Relaxed crystal structures

NbI2Cl2 (Immm), relaxed in HSE06+D3:
{"group": "Immm", "cell": {"a": 7.467, "b": 8.05, "c": 9.539}, "sites": [["Nb", "4e", 0.2091, 0, 0], ["I", "4i", 0, 0, 0.2345], ["I", "4j", 0.5, 0, 0.1979], ["Cl", "8n", 0.2309, 0.2859, 0]]}

TaI2Br2 (Immm), relaxed in HSE06+D3:
{"group": "Immm", "cell": {"a": 7.471, "b": 8.419, "c": 9.827}, "sites": [["Ta", "4e", 0.2088, 0, 0], ["I", "4i", 0, 0, 0.2278], ["I", "4j", 0.5, 0, 0.1921], ["Br", "8n", 0.2371, 0.2907, 0]]}

NbBr2Cl2 (Immm), relaxed in HSE06+D3:
{"group": "Immm", "cell": {"a": 7.013, "b": 8.024, "c": 9.197}, "sites": [["Nb", "4e", 0.2151, 0, 0], ["Br", "4i", 0, 0, 0.2225], ["Br", "4j", 0.5, 0, 0.1928], ["Cl", "8n", 0.2407, 0.2851, 0]]}

TaI2Cl2 (Immm), relaxed in HSE06+D3:
{"group": "Immm", "cell": {"a": 7.431, "b": 8.065, "c": 9.606}, "sites": [["Ta", "4e", 0.208, 0, 0], ["I", "4i", 0, 0, 0.2345], ["I", "4j", 0.5, 0, 0.1958], ["Cl", "8n", 0.2302, 0.2854, 0]]}

NbI2Br2 (Immm), relaxed in HSE06+D3:
{"group": "Immm", "cell": {"a": 7.507, "b": 8.409, "c": 9.761}, "sites": [["Nb", "4e", 0.2097, 0, 0], ["I", "4i", 0, 0, 0.2278], ["I", "4j", 0.5, 0, 0.1944], ["Br", "8n", 0.2379, 0.2909, 0]]}

TaI4 (C2/m), relaxed in HSE06+D3:
{"group": "I2/m", "cell": {"a": 9.205, "b": 7.566, "c": 9.676, "beta": 86.52}, "sites": [["Ta", "4g", 0, 0.2099, 0], ["I", "4i", -0.0469, 0, 0.2265], ["I", "4i", -0.0384, 0.5, 0.1918], ["I", "8j", 0.2849, 0.244, 0.0381]]}
